Relaxed structures from a DFT study of these cases:
- an O vacancy near the interface of amorphous SiO2 on amorphous InGaZnO4
- an O vacancy with added 2 H near the interface of amorphous SiO2 on amorphous InGaZnO4

They can include metastable forms and reference structures, such as a clean host or a free molecule. Learned potentials proposed many of the starting structures, and made any amorphous part.

A periodic cell (Ga20H2In20O149Si35Zn20, charge +1, net moment 1 μB), relaxed in HSE06:
246
Lattice="11 0 0 0 11 0 0 0 26.3236" pbc="T T T"
O 6.876 4.564 0.015
Si 9.29 10.095 0.089
O 4.728 10.34 0.066
O 7.603 9.987 0.203
O 9.753 0.569 0.345
O 6.713 1.912 0.42
Zn 8.847 2.168 0.537
Zn 0.453 5.837 0.538
O 1.559 7.522 0.519
O 4.644 3.776 0.565
Ga 6.256 0.177 0.736
O 2.17 2.526 0.731
O 2.097 10.459 0.838
In 5.389 5.819 0.907
O 9.554 6.079 0.982
O 6.652 7.47 1.102
O 9.995 9.095 1.185
In 8.624 7.618 1.861
Ga 0.922 8.78 1.887
Zn 3.011 3.897 1.976
O 9.077 3.263 2.118
In 1.929 1.044 2.211
O 1.076 4.774 2.155
O 6.05 10.811 2.509
O 4.319 5.433 2.68
Zn 4.627 9.413 2.712
Ga 10.713 3.641 2.805
O 2.739 8.496 2.83
O 10.987 7.561 3.105
O 5.991 2.85 3.211
O 0.744 10.275 3.182
O 0.447 2.037 3.284
Zn 7.864 2.528 3.378
O 3.518 10.979 3.375
O 3.13 2.581 3.486
O 8.145 8.553 3.64
Zn 3.677 7.018 3.734
Ga 5.556 4.529 3.789
Zn 0.83 5.966 3.815
Zn 7.452 10.329 3.834
O 7.023 5.629 3.898
In 5.066 1.211 4.064
Ga 2.271 9.849 4.141
O 8.546 0.907 4.197
O 5.138 8.246 4.288
O 10.397 4.587 4.44
In 10.636 0.645 4.616
Zn 6.849 7.411 4.804
In 9.932 8.236 4.778
O 2.412 6.182 4.952
Ga 2.571 2.212 5.204
In 8.445 4.955 5.322
O 6.245 10.903 5.321
O 1.704 0.598 5.457
O 4.791 4.598 5.475
O 7.327 3.208 5.608
O 2.607 9.06 5.724
O 8.587 6.956 5.841
O 10.096 9.992 5.769
O 4.243 1.844 5.966
Zn 5.093 9.335 5.983
O 0.164 7.136 6.122
O 10.146 1.953 6.222
Zn 10.91 3.74 6.201
In 7.953 1.243 6.311
Ga 3.181 5.026 6.27
O 1.921 3.577 6.362
Ga 1.892 7.553 6.487
Ga 5.721 3.546 6.739
O 6.192 7.974 7.035
O 9.503 4.797 7.279
In 2.075 10.553 7.28
O 2.961 6.398 7.474
Ga 9.936 6.687 7.462
O 6.207 1.886 7.602
O 4.251 10.157 7.591
Ga 4.626 0.969 7.708
Zn 9.954 9.935 7.71
O 6.623 4.884 7.784
O 4.102 3.985 7.941
O 7.926 10.708 7.888
Ga 7.455 8.882 8.003
Zn 10.525 1.761 8.178
O 9.168 8.204 8.249
O 1.598 8.693 8.182
Zn 5.602 6.557 8.319
O 0.355 0.046 8.396
O 2.878 1.333 8.395
O 8.649 2.205 8.396
Ga 2.502 3.146 8.44
Ga 8.059 3.967 8.582
O 0.297 6.232 8.785
O 0.684 3.268 8.921
Ga 7.154 1.202 9.286
In 2.162 7.067 9.37
O 4.269 7.466 9.593
O 5.219 0.612 9.669
Ga 10.769 4.732 9.651
O 6.765 8.869 9.735
In 4.747 9.522 9.72
Zn 5.156 3.937 9.768
O 6.845 3.071 9.927
O 8.932 4.926 9.931
Zn 0.944 9.712 9.964
O 3.32 3.235 10.311
H 0.833 2.066 10.478
O 6.059 5.778 10.51
In 3.237 1.144 10.704
O 2.916 10.097 10.708
O 10.207 10.136 10.711
O 7.882 0.597 10.931
H 3.168 5.871 10.906
In 8.305 9.404 11.016
O 1.09 1.367 11.101
O 1.364 8.02 11.107
Ga 7.822 5.748 11.22
O 0.561 4.996 11.318
O 9.787 2.534 11.43
Ga 4.72 6.719 11.372
Zn 2.435 4.434 11.497
Ga 10.302 0.761 11.588
O 8.756 7.262 11.685
In 7.751 2.61 11.812
O 4.741 8.453 12.088
O 5.722 2.541 12.427
In 0.154 6.912 12.371
Zn 10.641 3.807 12.615
O 7.574 4.581 12.611
In 2.691 8.979 12.691
O 3.379 1.247 12.844
O 7.502 9.46 12.977
O 4.507 5.709 13.072
O 9.899 0.013 13.262
Si 4.903 1.528 13.42
O 2.179 6.947 13.443
O 2.378 4.295 13.459
O 5.756 0.169 13.576
O 10.275 5.478 13.625
Zn 8.446 7.817 13.619
O 10.33 8.375 13.61
Ga 5.711 9.145 13.587
Zn 7.817 0.225 13.703
O 1.328 10.114 13.686
In 5.874 4.187 13.853
Si 3.086 5.714 13.947
O 8.329 2.049 13.986
Si 10.791 9.874 14.042
O 0.061 2.587 14.069
In 2.251 2.371 14.348
O 6.556 7.615 14.415
O 4.064 9.23 14.54
O 4.581 2.554 14.636
Si 9.638 2.461 14.899
Si 9.792 5.406 15.168
O 8.615 6.533 15.368
O 9.246 3.931 15.47
O 6.352 5.142 15.525
O 3.431 5.643 15.514
Si 6.965 6.594 15.62
O 10.293 9.98 15.596
O 0.032 5.723 16.133
Si 4.09 9.71 16.105
O 9.861 1.49 16.155
O 1.964 2.039 16.261
O 5.429 10.601 16.258
O 2.797 10.559 16.531
O 7.918 10.835 16.477
Si 9.538 10.98 16.61
O 6.656 7.264 17.048
O 4.354 3.733 17.096
Si 3.576 5.129 17.061
O 4.281 8.467 17.098
Si 6.529 0.223 17.249
Si 2.486 0.962 17.313
O 6.295 1.823 17.358
O 2.069 4.98 17.629
Si 0.548 5.528 17.644
Si 5.288 7.486 17.89
Si 4.971 2.546 17.984
O 4.435 6.125 17.998
O 3.836 1.404 18.1
O 9.99 10.706 18.121
O 0.517 7.003 18.307
O 1.37 0.744 18.446
O 10.575 4.528 18.462
O 6.469 10.577 18.727
Si 10.909 0.631 19.09
O 10.117 2.033 19.212
O 5.793 8.101 19.302
O 5.395 3.132 19.431
O 2.567 8.123 19.589
Si 10.345 3.538 19.722
Si 1.142 7.367 19.739
Si 5.871 9.627 19.888
O 4.332 9.963 20.274
O 3.123 3.946 20.45
O 1.383 5.995 20.535
O 0.076 10.97 20.541
O 9.103 4.041 20.646
O 0.16 8.344 20.565
O 0.652 3.499 20.657
Si 4.708 3.857 20.688
Si 3.306 8.857 20.836
O 5.213 5.386 20.86
Si 1.778 4.543 21.086
O 6.706 9.803 21.245
Si 0.57 9.692 21.378
O 4.024 7.697 21.725
O 2.165 9.643 21.664
O 4.993 3.022 22.035
Si 4.976 6.436 22.065
Si 8.824 3.953 22.237
O 6.44 6.978 22.418
O 7.563 3.007 22.532
O 1.907 4.713 22.681
O 8.87 8.03 22.815
O 10.858 9.738 22.805
Si 6.768 10.375 22.776
O 6.086 0.836 22.892
O 8.516 5.412 22.91
Si 6.13 2.432 23.008
O 10.168 3.45 22.976
O 8.356 10.597 23.066
Si 7.834 6.862 23.179
O 4.335 5.596 23.319
Si 9.417 9.439 23.417
O 6.114 9.38 23.842
Si 2.895 5.079 23.89
O 5.795 2.902 24.525
Si 10.557 3.483 24.549
O 2.341 6.368 24.723
O 0.72 2.401 24.836
O 2.954 3.723 24.791
O 7.572 6.884 24.79
O 9.611 9.358 25.009
O 2.951 0.941 25.131
O 10.874 4.974 25.143
O 2.818 9.115 25.084
O 9.119 3.218 25.288
Si 2.231 2.396 25.434
In 6.206 8.45 25.614
In 8.694 5.288 25.652
Si 2.749 7.6 25.7
Si 3.134 10.502 25.906
Si 5.949 3.23 26.098
O 4.304 7.296 26.164
